Relaxed structures from a DFT study of a regular Hf-O bond near the interface of amorphous HfO2 on amorphous In2O3

They can include metastable forms and reference structures, such as a clean host or a free molecule. Learned potentials proposed many of the starting structures, and made any amorphous part.

A reaction's end (FHHf40In52O158), relaxed in r2SCAN:
252
Lattice="11 0 0 0 11 0 0 0 26.2338" pbc="T T T"
O 7.778 3.8 0.048
O 10.896 9.511 0.003
O 9.567 7.116 0.225
Hf 7.748 8.163 0.182
Hf 5.77 5.38 0.319
O 5.909 9.466 0.256
O 0.082 4.615 0.418
In 1.921 5.72 0.491
O 4.047 6.372 0.52
O 1.121 0.809 0.627
In 9.896 0.273 0.658
O 7.762 0.923 0.822
O 2.768 3.678 1.041
O 2.87 9.628 1.164
In 5.753 0.327 1.422
In 4.404 8.228 1.367
In 0.807 2.949 1.46
O 3.806 1.248 1.638
O 6.634 7.157 1.648
O 8.73 9.342 1.633
O 9.951 2.035 1.916
In 10.768 8.287 1.87
In 7.94 2.87 2.077
O 5.653 4.567 2.131
O 1.556 7.188 2.051
In 2.163 0.13 2.479
O 6.119 1.994 2.689
In 4.222 3.057 2.713
O 1.025 4.71 2.949
O 0.258 10.123 3.049
O 8.254 4.673 3.191
O 5.673 10.102 3.212
O 1.397 1.928 3.332
In 7.559 9.125 3.294
O 4.349 7.412 3.364
In 6.434 5.972 3.477
In 10.187 5.329 3.658
O 10.036 7.443 3.724
In 2.409 6.384 3.759
In 10.326 1.433 3.936
O 8.292 1.942 4.09
O 3.532 4.497 4.18
O 7.173 7.581 4.532
O 2.731 10.497 4.499
In 6.378 0.891 4.563
O 4.331 1.969 4.645
In 1.618 3.57 4.695
O 10.46 3.409 4.842
In 4.305 8.996 4.802
O 7.975 10.384 4.881
In 0.839 9.518 5.007
O 2.286 7.98 5.237
In 8.262 3.616 5.401
O 6.395 5.014 5.414
O 1.299 5.552 5.577
O 10.789 0.418 5.674
O 9.239 5.479 5.713
In 8.965 7.502 5.658
In 4.82 3.668 5.809
In 3.242 0.805 6.123
O 5.173 10.671 6.115
O 6.701 2.398 6.166
O 1.868 2.513 6.482
O 10.415 8.834 6.455
O 4.659 7.888 6.572
In 9.065 10.524 6.604
In 10.781 4.829 6.99
In 2.642 6.679 6.975
In 6.003 6.291 7.14
O 4.17 5.134 7.233
O 7.607 7.831 7.247
O 4.254 2.273 7.442
In 0.353 1.508 7.538
O 9.686 2.995 7.45
O 1.911 10.81 7.575
In 6.043 1.29 7.787
In 5.813 9.267 7.868
O 7.473 10.744 7.946
O 1.565 4.946 8.142
O 10.198 6.431 8.244
O 10.183 10.988 8.387
In 2.94 3.503 8.464
O 7.313 5.053 8.549
O 1.798 7.625 8.626
In 0.404 9.151 8.563
O 4.704 10.874 8.898
In 8.386 7.005 9.031
O 5.722 7.48 8.994
In 8.703 3.357 9.31
O 1.522 2.06 9.378
O 6.66 2.255 9.547
In 2.677 0.22 9.552
In 0.722 5.989 9.722
O 9.621 8.744 9.703
In 8.684 10.694 9.939
O 10.392 4.332 9.992
O 4.021 4.001 10.138
In 6.014 4.338 10.065
O 6.76 9.841 10.413
O 1.357 9.889 10.451
O 9.366 1.688 10.627
In 5.659 0.591 10.744
In 5.797 7.876 10.983
In 0.353 2.84 11.059
O 7.917 7.141 11.068
O 7.779 4.099 11.245
O 3.683 0.812 11.308
O 1.614 4.69 11.474
O 0.464 7.108 11.466
O 5.69 5.762 11.6
O 3.678 7.393 11.752
In 9.636 8.18 11.81
In 3.623 5.208 11.878
In 1.956 8.568 11.933
O 8.996 10.201 12.085
O 6.72 1.026 12.432
In 8.253 2.457 12.392
O 1.008 1.557 12.713
In 7.623 5.687 12.66
O 10.18 3.589 12.828
In 3.142 1.915 12.948
In 0.144 5.456 12.934
O 5.927 8.72 12.878
O 4.415 3.489 13.048
O 9.394 6.683 13.332
O 0.129 8.992 13.342
In 10.548 10.979 13.251
In 7.242 10.238 13.389
O 3.093 9.124 13.628
O 9.236 1.496 14.014
O 3.804 5.8 14.041
Hf 4.545 7.768 14.032
O 7.173 3.499 14.124
O 1.426 3.998 14.2
O 6.43 6.085 14.326
O 3.715 0.909 14.649
Hf 0.058 2.63 14.594
Hf 5.271 4.243 14.736
O 0.651 6.437 14.761
O 8.592 9.207 14.793
In 2.26 10.402 15.005
O 0.503 0.555 15.126
O 6.895 0.383 15.202
Hf 10.399 8.036 15.198
Hf 2.276 5.412 15.453
O 5.709 8.33 15.498
Hf 7.892 2.262 15.613
O 9.63 3.666 15.628
O 1.162 8.825 15.817
O 3.487 3.802 15.871
O 3.246 7.263 15.996
O 9.061 6.567 16.148
O 5.846 2.683 16.231
Hf 6.973 6.988 16.239
Hf 4.879 0.673 16.347
H 4.01 7 16.539
O 9.161 0.917 16.627
O 0.855 2.536 16.588
O 5.603 5.461 16.559
O 3.661 10.016 16.614
Hf 8.116 10.162 16.583
O 9.911 9.17 16.985
Hf 9.305 4.844 17.241
O 7.974 3.329 17.44
O 1.796 5.159 17.388
Hf 0.045 0.923 17.471
O 7.285 8.528 17.538
Hf 2.354 8.651 17.475
O 6.351 0.015 17.581
O 3.61 1.373 17.722
Hf 2.528 3.172 17.69
Hf 6.179 4.137 17.931
O 1.31 10.436 17.962
O 7.545 5.764 18.138
O 0.742 7.483 18.129
F 4.096 7.703 18.204
O 4.307 3.78 18.482
O 10.547 4.56 18.751
O 8.562 10.288 18.884
O 1.377 1.738 18.977
Hf 10.209 8.695 18.98
O 9.973 1.673 19.077
Hf 6.58 9.779 19.148
Hf 2.779 0.231 19.417
Hf 1.186 5.862 19.368
O 2.025 3.92 19.645
O 2.665 9.124 19.576
O 5.959 8.022 19.724
O 9.038 7.334 19.8
O 4.816 10.702 19.819
O 3.142 6.081 19.881
O 6.173 4.535 19.986
Hf 0.149 3.031 20.182
Hf 7.171 6.445 20.173
Hf 4.03 7.71 20.428
O 10.63 10.077 20.358
Hf 8.891 0.66 20.489
Hf 4.039 4.01 20.476
O 3.696 1.907 20.551
O 7.164 1.898 20.585
O 0.451 7.524 20.594
O 7.131 10.411 21.084
O 0.229 4.999 21.197
Hf 5.419 1.014 21.26
O 8.421 5.214 21.292
O 2.002 10.943 21.348
O 9.519 2.574 21.388
O 5.426 6.501 21.489
Hf 1.004 9.173 21.711
Hf 9.882 6.644 21.849
Hf 7.427 3.568 21.855
O 5.298 3.055 22.048
O 7.817 7.633 21.985
O 1.04 2.555 22.056
O 3.082 4.705 22.093
O 2.885 8.112 22.052
O 9.286 0.209 22.418
O 10.075 8.616 22.618
O 4.436 0.256 22.788
Hf 8.037 9.62 22.915
Hf 2.417 1.159 22.966
Hf 1.252 4.538 23.07
O 0.706 6.578 23.18
Hf 10.192 1.875 23.347
O 6.502 4.799 23.29
Hf 6.448 6.832 23.316
O 8.097 2.709 23.508
O 6.112 8.856 23.541
Hf 4.439 4.414 23.626
O 1.246 9.14 23.788
O 0.768 0.71 23.92
O 2.995 2.866 23.929
O 9.303 6.347 23.879
O 4.548 6.443 23.937
O 7.014 0.159 23.954
O 10.651 3.769 24.024
Hf 2.687 7.361 23.988
Hf 5.094 10.352 24.537
O 2.459 5.288 24.57
Hf 10.531 7.948 24.638
O 8.637 9.001 24.778
O 3.145 0.395 24.892
O 3.617 8.911 24.936
O 9.419 1.308 25.147
Hf 7.436 1.777 25.171
O 6.909 6.619 25.366
O 5.002 3.871 25.504
In 9.422 4.915 25.451
O 1.363 7.509 25.61
Hf 1.851 10.021 25.639
O 5.47 1.17 25.66
In 3.562 2.225 25.93

A reaction's end (FHHf40In52O158), relaxed in r2SCAN:
252
Lattice="11 0 0 0 11 0 0 0 26.2338" pbc="T T T"
O 10.891 9.527 0.02
Hf 7.699 8.184 0.192
Hf 5.586 5.536 0.304
O 9.506 7.182 0.255
O 5.837 9.511 0.255
O 10.963 4.604 0.434
O 3.883 6.496 0.488
In 9.82 0.256 0.634
O 1.069 0.875 0.565
In 1.796 5.714 0.584
O 7.729 0.915 0.742
O 2.706 3.716 0.995
O 2.781 9.723 1.115
In 5.726 0.389 1.383
In 0.754 2.932 1.407
In 4.298 8.33 1.386
O 3.777 1.315 1.592
O 6.505 7.216 1.625
O 8.665 9.378 1.657
O 9.903 2.007 1.894
In 10.721 8.355 1.889
In 7.928 2.89 2.03
O 5.56 4.654 2.086
O 1.511 7.278 2.072
In 2.123 0.186 2.455
O 6.096 2.062 2.639
In 4.187 3.11 2.693
O 1.014 4.783 2.9
O 8.235 4.733 3.05
O 0.196 10.212 3.069
O 5.622 10.201 3.212
O 1.363 1.981 3.288
In 7.481 9.205 3.315
In 6.473 5.968 3.439
O 4.252 7.523 3.364
In 10.143 5.353 3.593
O 10.016 7.472 3.718
In 2.356 6.462 3.778
In 10.284 1.442 3.915
O 8.247 2.003 4.082
O 3.498 4.54 4.174
O 7.141 7.603 4.485
O 2.68 10.574 4.49
In 6.334 0.966 4.554
O 4.334 2.019 4.639
In 1.574 3.624 4.66
O 10.425 3.44 4.768
In 4.23 9.059 4.824
O 7.892 10.439 4.934
In 0.794 9.604 5.036
O 2.236 8.058 5.268
O 6.398 5.028 5.403
In 8.279 3.607 5.478
O 1.272 5.604 5.563
In 8.943 7.539 5.621
O 10.709 0.478 5.691
O 9.218 5.511 5.653
In 4.787 3.726 5.814
In 3.198 0.879 6.123
O 5.102 10.7 6.135
O 6.681 2.408 6.202
O 1.826 2.557 6.432
O 10.364 8.89 6.459
O 4.614 7.917 6.602
In 8.993 10.552 6.657
In 10.747 4.933 6.98
In 2.613 6.725 6.979
In 6.008 6.342 7.134
O 4.165 5.2 7.241
O 7.585 7.892 7.17
O 9.63 3.109 7.435
In 0.319 1.59 7.528
O 4.21 2.337 7.458
O 1.884 10.881 7.578
In 5.733 9.341 7.818
In 6.01 1.372 7.855
O 1.54 4.981 8.127
O 7.41 10.77 8.069
O 10.055 6.403 8.316
O 10.13 0.091 8.392
In 2.953 3.589 8.541
O 7.261 5.144 8.6
O 1.659 7.658 8.553
In 0.369 9.257 8.564
O 5.926 7.651 9.05
O 4.716 10.943 8.978
In 8.258 7.155 9.071
In 8.691 3.514 9.348
O 1.496 2.129 9.355
In 2.667 0.307 9.575
O 6.621 2.393 9.583
In 0.681 6.021 9.704
O 9.553 8.839 9.676
In 8.643 10.798 9.99
O 10.427 4.336 10.074
O 4.017 4.148 10.194
In 6.008 4.47 10.177
O 1.358 9.941 10.402
O 9.299 1.801 10.616
In 5.588 0.844 10.825
O 6.663 10.022 10.843
In 0.354 2.792 11.101
O 3.525 7.42 11.137
In 5.618 8.007 11.069
O 7.868 7.3 11.161
O 3.611 1.104 11.301
O 7.776 4.28 11.356
O 0.418 7.113 11.439
O 1.633 4.707 11.542
O 5.655 5.918 11.687
In 9.655 8.229 11.794
In 1.977 8.567 11.842
In 3.593 5.421 11.945
O 9.041 10.25 12.048
In 8.3 2.593 12.438
O 6.702 1.24 12.495
O 1.009 1.551 12.764
In 7.509 5.922 12.78
O 10.237 3.597 12.891
In 0.128 5.464 12.893
In 3.061 2.178 13.014
O 4.412 3.718 13.134
O 5.89 8.611 13.098
In 7.16 10.274 13.126
O 0.251 8.929 13.316
O 9.404 6.744 13.393
O 3.226 9.047 13.465
In 10.295 10.743 13.624
O 9.27 1.495 14.006
O 3.601 6.262 14.061
O 7.281 3.458 14.241
O 1.619 3.861 14.217
O 6.284 6.08 14.526
O 3.676 0.912 14.562
Hf 0.162 2.55 14.558
Hf 4.669 7.999 14.569
O 8.866 9.314 14.621
In 2.256 10.31 14.737
Hf 5.451 4.11 14.836
O 0.593 6.226 14.824
O 6.928 0.204 15.085
O 0.552 0.45 15.185
Hf 10.396 7.872 15.167
Hf 2.356 5.372 15.426
Hf 7.979 2.041 15.63
O 9.709 3.473 15.651
O 6.35 8.418 15.718
O 1.26 8.666 15.723
O 3.614 3.815 15.916
O 3.861 9.592 16.052
Hf 4.926 0.534 16.17
O 5.919 2.407 16.219
O 8.999 6.392 16.194
Hf 8.024 9.862 16.484
O 9.193 0.62 16.566
O 0.96 2.426 16.576
Hf 7.009 6.745 16.62
O 3.582 6.983 16.551
O 5.897 5.008 16.65
O 9.873 8.915 16.925
Hf 9.39 4.631 17.246
H 4.073 6.541 17.269
Hf 0.119 0.817 17.426
O 1.799 5.037 17.351
Hf 2.35 8.589 17.397
O 6.3 10.727 17.441
O 8.099 3.039 17.481
O 3.607 1.069 17.566
Hf 2.614 3.111 17.653
O 7.468 8.28 17.929
O 1.362 10.311 17.978
Hf 6.359 3.813 18.121
O 0.796 7.469 18.118
O 7.786 5.424 18.311
F 5.593 6.553 18.449
O 4.446 3.347 18.559
O 10.652 4.451 18.732
O 8.612 10.292 18.835
O 10.099 1.611 19.021
O 1.534 1.676 18.961
Hf 10.151 8.637 18.965
O 3.297 9.093 19.201
Hf 6.638 9.819 19.192
Hf 1.236 5.835 19.333
Hf 2.983 0.198 19.433
O 2.16 3.913 19.619
O 3.147 6.299 19.578
O 9.073 7.274 19.883
O 5.032 10.972 19.861
Hf 0.264 2.969 20.127
O 6.167 4.413 20.103
Hf 7.087 6.513 20.069
O 5.919 8.282 20.104
O 10.573 10.024 20.365
Hf 8.992 0.639 20.46
Hf 4.118 3.743 20.524
O 7.247 1.901 20.563
O 0.477 7.551 20.577
Hf 4.049 7.662 20.597
O 3.641 1.782 20.843
O 0.282 4.98 21.143
O 7.266 10.427 21.09
O 2.001 10.761 21.243
O 9.623 2.534 21.334
O 8.367 5.26 21.268
O 5.451 6.425 21.494
Hf 5.666 0.886 21.554
Hf 7.461 3.583 21.824
Hf 9.868 6.606 21.82
Hf 0.881 9.151 21.795
O 1.101 2.523 22.003
O 3.17 4.742 21.984
O 7.806 7.671 21.994
O 2.799 8.094 22.083
O 5.389 2.922 22.16
O 9.351 0.185 22.414
O 10.018 8.577 22.654
O 4.305 10.982 22.722
Hf 2.512 1.128 22.823
Hf 8.049 9.604 22.898
Hf 1.311 4.519 23.001
O 0.665 6.533 23.156
Hf 10.259 1.839 23.295
O 6.508 4.783 23.302
Hf 6.503 6.807 23.316
O 8.234 2.789 23.488
O 6.81 0.355 23.556
Hf 4.45 4.448 23.608
O 6.164 8.857 23.626
O 0.846 0.635 23.821
O 3.03 2.861 23.827
O 9.224 6.323 23.882
O 1.167 9.072 23.863
O 10.759 3.724 24.004
O 4.568 6.482 23.951
Hf 2.634 7.342 24.055
O 2.493 5.264 24.503
Hf 5.049 10.343 24.532
Hf 10.47 7.912 24.691
O 8.6 9.084 24.814
O 3.17 0.472 24.859
O 3.531 8.956 24.939
O 9.396 1.196 25.048
Hf 7.456 1.815 25.092
In 9.396 4.802 25.332
O 6.889 6.618 25.384
O 4.965 3.938 25.512
O 5.5 1.18 25.586
O 1.248 7.355 25.61
Hf 1.79 10.167 25.559
In 3.564 2.29 25.876
O 7.83 3.651 26.184

A reaction's end (FHHf40In52O158), relaxed in r2SCAN:
252
Lattice="11 0 0 0 11 0 0 0 26.2338" pbc="T T T"
O 7.802 3.79 0.044
O 10.917 9.505 0.004
O 9.583 7.113 0.221
Hf 7.764 8.163 0.178
Hf 5.777 5.381 0.324
O 5.928 9.465 0.251
O 0.104 4.612 0.41
In 1.937 5.723 0.484
O 4.061 6.377 0.526
In 9.919 0.272 0.647
O 1.141 0.804 0.621
O 7.784 0.918 0.814
O 2.786 3.676 1.038
O 2.895 9.62 1.162
In 5.773 0.326 1.417
In 4.436 8.228 1.385
In 0.824 2.952 1.462
O 3.822 1.243 1.634
O 8.743 9.333 1.637
O 6.643 7.166 1.658
O 9.97 2.032 1.909
In 10.773 8.284 1.876
In 7.959 2.864 2.076
O 5.664 4.567 2.135
O 1.559 7.185 2.053
In 2.178 0.124 2.475
O 6.134 1.992 2.684
In 4.233 3.052 2.712
O 1.034 4.709 2.951
O 0.267 10.125 3.052
O 8.268 4.667 3.192
O 5.685 10.093 3.204
O 1.414 1.924 3.331
In 7.568 9.111 3.296
O 4.353 7.407 3.377
In 6.456 5.957 3.486
In 10.198 5.328 3.67
O 10.037 7.444 3.734
In 2.414 6.379 3.762
In 10.341 1.421 3.928
O 8.305 1.927 4.087
O 3.539 4.487 4.185
O 7.176 7.573 4.543
O 2.737 10.489 4.497
In 6.386 0.881 4.559
O 4.349 1.958 4.643
In 1.621 3.568 4.698
O 10.466 3.398 4.832
In 4.307 8.986 4.814
O 7.97 10.368 4.893
In 0.841 9.516 5.013
O 2.287 7.976 5.245
In 8.284 3.594 5.414
O 6.41 5.001 5.427
O 1.295 5.548 5.581
O 10.787 0.413 5.675
O 9.248 5.471 5.72
In 8.964 7.494 5.673
In 4.833 3.659 5.81
In 3.248 0.801 6.116
O 5.172 10.652 6.117
O 6.715 2.375 6.17
O 1.874 2.513 6.484
O 10.412 8.833 6.463
O 4.654 7.871 6.591
In 9.059 10.524 6.614
In 10.78 4.835 7.014
In 2.64 6.674 6.982
O 4.173 5.124 7.235
In 6.005 6.28 7.159
O 7.598 7.819 7.259
O 4.26 2.262 7.44
O 9.674 2.993 7.434
In 0.356 1.504 7.534
O 1.917 10.808 7.564
In 6.049 1.28 7.796
In 5.802 9.256 7.869
O 7.469 10.724 7.975
O 1.574 4.954 8.145
O 10.191 6.447 8.258
O 10.18 10.991 8.389
In 2.945 3.501 8.456
O 7.311 5.062 8.561
O 1.798 7.626 8.637
In 0.389 9.141 8.563
O 4.721 10.867 8.913
O 5.734 7.5 9.042
In 8.373 7.012 9.056
In 8.698 3.353 9.306
O 1.528 2.059 9.369
In 2.685 0.22 9.538
O 6.667 2.265 9.549
In 0.72 5.988 9.732
O 9.608 8.751 9.718
O 10.407 4.31 9.943
In 8.686 10.702 9.958
O 4.034 3.996 10.129
In 6.026 4.35 10.09
O 1.347 9.901 10.427
O 6.77 9.867 10.512
O 9.367 1.697 10.629
In 5.662 0.621 10.762
In 5.804 7.894 11.042
In 0.36 2.845 11.053
O 7.907 7.145 11.101
O 3.68 0.823 11.295
O 7.795 4.125 11.254
O 1.608 4.695 11.459
O 0.446 7.107 11.473
O 5.683 5.767 11.626
O 3.633 7.374 11.848
In 9.619 8.188 11.83
In 3.619 5.168 11.876
In 1.917 8.592 11.917
O 9.002 10.224 12.102
In 8.269 2.478 12.394
O 6.719 1.065 12.455
O 1.02 1.573 12.716
In 7.609 5.693 12.714
O 10.203 3.605 12.818
In 3.155 1.911 12.947
O 4.458 3.455 13.042
In 0.161 5.468 12.962
O 5.87 8.715 12.952
O 0.108 8.995 13.333
In 10.548 10.993 13.28
O 9.394 6.686 13.351
In 7.215 10.236 13.365
O 3.063 9.225 13.56
O 9.257 1.532 14.018
O 3.818 5.737 13.991
Hf 4.365 7.73 14.024
O 7.207 3.579 14.136
O 1.456 4.053 14.212
O 6.403 6.188 14.372
Hf 0.108 2.67 14.584
O 3.723 0.94 14.671
Hf 5.269 4.268 14.745
O 0.613 6.429 14.817
O 8.586 9.223 14.789
In 2.284 10.433 15.028
O 0.528 0.592 15.126
O 6.924 0.402 15.193
Hf 10.396 8.047 15.189
Hf 2.325 5.529 15.494
O 5.655 8.415 15.527
Hf 7.937 2.28 15.598
O 9.661 3.683 15.623
O 3.181 7.358 15.767
O 1.125 8.889 15.792
O 3.521 3.843 15.885
O 5.883 2.683 16.225
O 9.027 6.559 16.151
H 5.092 8.884 16.185
Hf 4.931 0.744 16.333
Hf 6.994 6.945 16.291
O 9.197 0.924 16.619
O 0.884 2.558 16.59
O 5.668 5.405 16.57
O 3.8 9.964 16.566
Hf 8.143 10.182 16.579
O 9.899 9.137 16.991
Hf 9.334 4.839 17.241
O 8.014 3.323 17.445
O 1.847 5.184 17.414
Hf 2.424 8.564 17.37
Hf 0.099 0.922 17.454
O 7.238 8.547 17.495
O 6.375 0.03 17.574
O 3.622 1.36 17.694
Hf 2.561 3.19 17.669
O 1.405 10.441 17.877
Hf 6.218 4.114 17.955
O 7.567 5.768 18.146
O 0.784 7.486 18.112
F 4.088 7.558 18.127
O 4.351 3.727 18.494
O 10.579 4.561 18.745
O 8.575 10.279 18.876
O 1.404 1.721 18.969
Hf 10.249 8.682 18.974
O 10.002 1.663 19.064
Hf 6.593 9.791 19.146
Hf 2.807 0.205 19.38
Hf 1.218 5.86 19.366
O 2.754 9.107 19.486
O 2.047 3.906 19.636
O 5.961 8.021 19.669
O 9.052 7.346 19.792
O 4.849 10.725 19.803
O 3.164 6.048 19.905
O 6.189 4.547 20.005
Hf 0.177 3.02 20.168
Hf 7.181 6.46 20.188
O 10.67 10.079 20.332
Hf 4.039 7.701 20.383
Hf 8.912 0.66 20.472
Hf 4.052 3.986 20.478
O 3.703 1.893 20.568
O 7.184 1.899 20.567
O 0.472 7.527 20.58
O 7.148 10.407 21.082
O 0.254 4.996 21.192
Hf 5.44 1.013 21.263
O 8.447 5.215 21.281
O 2.038 10.91 21.325
O 9.54 2.572 21.375
O 5.456 6.544 21.487
Hf 1.015 9.17 21.719
Hf 7.449 3.569 21.844
Hf 9.904 6.638 21.843
O 1.062 2.549 22.043
O 5.321 3.044 22.049
O 7.838 7.633 21.981
O 2.893 8.109 22.021
O 3.106 4.695 22.097
O 9.309 0.205 22.4
O 10.091 8.614 22.614
O 4.455 0.241 22.783
Hf 2.442 1.15 22.941
Hf 8.056 9.623 22.912
Hf 1.272 4.532 23.062
O 0.724 6.575 23.171
Hf 10.213 1.871 23.332
O 6.517 4.801 23.274
Hf 6.464 6.835 23.317
O 8.117 2.71 23.499
O 6.14 8.855 23.55
Hf 4.459 4.406 23.627
O 1.263 9.133 23.787
O 7.032 0.163 23.942
O 0.788 0.7 23.888
O 3.016 2.853 23.923
O 9.321 6.343 23.874
O 4.565 6.438 23.932
O 10.672 3.763 24.016
Hf 2.705 7.358 23.968
Hf 5.112 10.35 24.535
O 2.476 5.285 24.564
Hf 10.549 7.943 24.637
O 8.658 9.002 24.778
O 3.16 0.388 24.884
O 3.636 8.906 24.919
O 9.439 1.3 25.132
Hf 7.457 1.777 25.164
In 9.441 4.908 25.445
O 6.924 6.613 25.372
O 5.019 3.871 25.508
O 1.386 7.506 25.6
Hf 1.877 10.008 25.639
O 5.489 1.169 25.655
In 3.572 2.217 25.926

A reaction's end (FHHf40In52O158), relaxed in r2SCAN:
252
Lattice="11 0 0 0 11 0 0 0 26.2338" pbc="T T T"
O 10.898 9.505 0.014
Hf 7.72 8.163 0.223
O 5.844 9.499 0.24
Hf 5.495 5.545 0.283
O 9.527 7.189 0.294
O 10.959 4.584 0.417
O 1.08 0.855 0.547
In 9.838 0.237 0.628
O 3.819 6.514 0.553
O 7.737 0.868 0.735
In 1.755 5.725 0.672
O 2.709 3.703 0.983
O 2.801 9.712 1.11
In 5.73 0.375 1.373
In 0.76 2.911 1.382
In 4.329 8.339 1.445
O 3.785 1.303 1.58
O 6.45 7.262 1.649
O 8.662 9.368 1.678
O 9.907 1.993 1.867
In 10.705 8.372 1.918
In 7.937 2.889 2.02
O 5.55 4.664 2.062
O 1.495 7.325 2.122
In 2.129 0.179 2.445
O 6.099 2.063 2.611
In 4.185 3.11 2.675
O 1.022 4.817 2.867
O 8.238 4.748 3.019
O 0.19 10.237 3.079
O 5.615 10.194 3.204
O 1.373 1.988 3.267
In 7.471 9.196 3.338
In 6.478 5.966 3.428
O 4.245 7.533 3.42
In 10.143 5.37 3.588
O 9.998 7.484 3.741
In 2.353 6.489 3.812
In 10.29 1.435 3.892
O 8.25 2.005 4.06
O 3.492 4.545 4.164
In 6.333 0.979 4.538
O 7.141 7.591 4.506
O 2.678 10.586 4.488
O 4.343 2.028 4.622
In 1.563 3.64 4.639
O 10.421 3.448 4.702
In 4.228 9.077 4.867
O 7.879 10.452 4.938
In 0.795 9.632 5.059
O 2.233 8.084 5.31
O 6.405 5.034 5.39
In 8.3 3.604 5.469
O 1.261 5.615 5.557
O 10.698 0.498 5.688
O 9.228 5.511 5.659
In 8.943 7.54 5.653
In 4.786 3.746 5.795
In 3.197 0.903 6.115
O 5.096 10.717 6.147
O 6.688 2.416 6.181
O 1.819 2.576 6.411
O 10.354 8.913 6.47
O 4.617 7.942 6.654
In 8.985 10.573 6.658
In 10.748 4.971 7.014
In 2.621 6.747 7.001
In 6.025 6.364 7.118
O 4.182 5.225 7.232
O 7.573 7.916 7.194
O 4.208 2.37 7.436
O 9.625 3.127 7.387
In 0.325 1.608 7.519
O 1.877 10.901 7.567
In 6.004 1.392 7.831
In 5.724 9.358 7.879
O 1.57 5.029 8.118
O 7.403 10.794 8.074
O 10.059 6.479 8.315
O 10.127 0.119 8.391
In 2.969 3.62 8.541
O 7.27 5.197 8.579
O 1.673 7.695 8.572
In 0.351 9.269 8.583
O 4.705 10.994 8.975
In 8.247 7.198 9.111
O 5.946 7.697 9.141
O 1.514 2.159 9.339
In 8.686 3.528 9.303
O 6.62 2.45 9.542
In 2.653 0.322 9.572
In 0.698 6.059 9.708
O 9.533 8.887 9.701
O 10.467 4.334 9.935
In 8.626 10.849 9.986
O 4.053 4.173 10.188
In 6.035 4.544 10.171
O 1.372 9.943 10.414
O 9.299 1.847 10.597
In 5.558 0.948 10.803
O 6.642 10.123 10.866
In 0.356 2.861 11.073
O 7.873 7.344 11.219
O 3.546 7.404 11.202
In 5.646 8.033 11.187
O 3.579 1.109 11.314
O 7.84 4.347 11.276
O 0.388 7.149 11.431
O 1.644 4.762 11.504
O 5.703 5.911 11.77
In 9.652 8.308 11.831
In 1.985 8.562 11.867
In 3.628 5.396 11.965
O 9.018 10.342 12.051
In 8.312 2.68 12.4
O 6.67 1.398 12.465
O 0.959 1.606 12.733
O 10.235 3.698 12.844
In 7.594 5.891 12.816
In 0.166 5.537 12.909
In 3.029 2.204 13.02
O 4.441 3.666 13.111
In 7.11 10.448 13.084
O 5.844 8.751 13.185
O 0.293 9.04 13.247
O 9.425 6.835 13.44
In 10.389 10.905 13.504
O 3.168 8.853 13.606
O 9.271 1.629 13.987
O 7.257 3.706 14.192
O 1.603 3.932 14.183
O 3.937 6.022 14.167
O 3.686 0.939 14.536
Hf 0.154 2.647 14.573
O 6.469 6.268 14.627
H 7.15 8.465 14.56
O 9.038 9.505 14.621
O 0.727 6.423 14.718
Hf 5.35 4.356 14.806
Hf 4.596 8 14.806
In 2.306 10.346 14.758
O 6.969 0.405 15.069
O 0.592 0.559 15.134
Hf 10.463 8.03 15.162
O 6.815 8.639 15.449
Hf 2.36 5.468 15.49
Hf 7.974 2.259 15.571
O 9.735 3.68 15.628
O 1.181 8.888 15.751
O 3.597 3.843 15.929
O 3.977 9.704 16.018
Hf 4.963 0.623 16.148
O 5.944 2.56 16.23
O 3.128 7.19 16.2
O 9.193 6.553 16.29
O 9.207 0.88 16.545
Hf 8.158 10.108 16.466
O 0.924 2.476 16.592
Hf 7.099 6.832 16.594
O 5.784 5.2 16.716
O 10.035 9.309 16.94
F 5.311 7.695 16.987
Hf 9.432 4.749 17.276
Hf 0.147 0.796 17.388
O 1.74 5.048 17.374
Hf 2.275 8.517 17.413
O 6.291 10.684 17.392
O 8.108 3.215 17.46
O 3.67 1.138 17.568
Hf 2.607 3.127 17.644
O 7.787 8.385 17.81
O 1.532 10.404 17.903
Hf 6.304 3.897 18.041
O 0.675 7.488 18.148
O 7.667 5.592 18.287
O 4.441 3.376 18.568
O 10.628 4.455 18.795
O 8.505 10.408 18.794
O 1.54 1.682 18.939
Hf 9.934 8.614 18.855
O 10.126 1.549 19.036
Hf 6.592 9.693 19.098
O 3.227 9.037 19.213
Hf 2.958 0.15 19.365
Hf 1.234 5.822 19.377
O 2.164 3.898 19.637
O 3.174 6.284 19.562
O 5.9 7.892 19.572
O 9.083 7.165 19.918
O 5.005 10.794 19.851
Hf 0.269 2.925 20.128
O 6.155 4.449 20.104
Hf 7.159 6.386 20.259
O 10.505 9.893 20.278
Hf 8.97 0.594 20.424
Hf 4.117 3.656 20.532
O 7.231 1.802 20.576
Hf 4.053 7.649 20.562
O 0.535 7.421 20.663
O 3.668 1.697 20.808
O 7.212 10.242 21.042
O 0.316 4.906 21.185
O 1.956 10.724 21.2
O 9.613 2.473 21.335
O 8.454 5.119 21.328
Hf 5.652 0.769 21.526
O 5.473 6.568 21.583
Hf 7.473 3.471 21.843
Hf 0.873 9.086 21.757
Hf 9.928 6.519 21.853
O 1.114 2.453 21.987
O 3.221 4.715 21.98
O 7.816 7.577 22.003
O 2.808 8.031 22.093
O 5.4 2.834 22.153
O 9.34 0.11 22.374
O 10.029 8.511 22.652
O 4.286 10.894 22.704
Hf 2.51 1.051 22.801
Hf 8.057 9.545 22.876
Hf 1.345 4.433 23.023
O 6.503 4.745 23.245
O 0.645 6.433 23.23
Hf 10.264 1.758 23.277
Hf 6.543 6.769 23.414
O 6.804 0.298 23.502
O 8.252 2.745 23.507
Hf 4.465 4.391 23.617
O 6.175 8.805 23.637
O 0.848 0.559 23.8
O 3.017 2.811 23.805
O 1.171 9.003 23.847
O 9.194 6.275 23.909
O 10.784 3.627 24.007
O 4.626 6.404 24.092
Hf 2.646 7.285 24.064
O 2.53 5.212 24.49
Hf 5.051 10.291 24.53
Hf 10.479 7.861 24.707
O 3.17 0.429 24.844
O 8.588 9.012 24.801
O 3.538 8.912 24.927
O 9.39 1.089 25.01
Hf 7.461 1.745 25.094
In 9.405 4.71 25.296
O 4.975 3.886 25.522
O 6.928 6.546 25.461
Hf 1.8 10.108 25.547
O 5.503 1.135 25.558
O 1.27 7.331 25.627
In 3.549 2.249 25.866
O 7.874 3.552 26.161
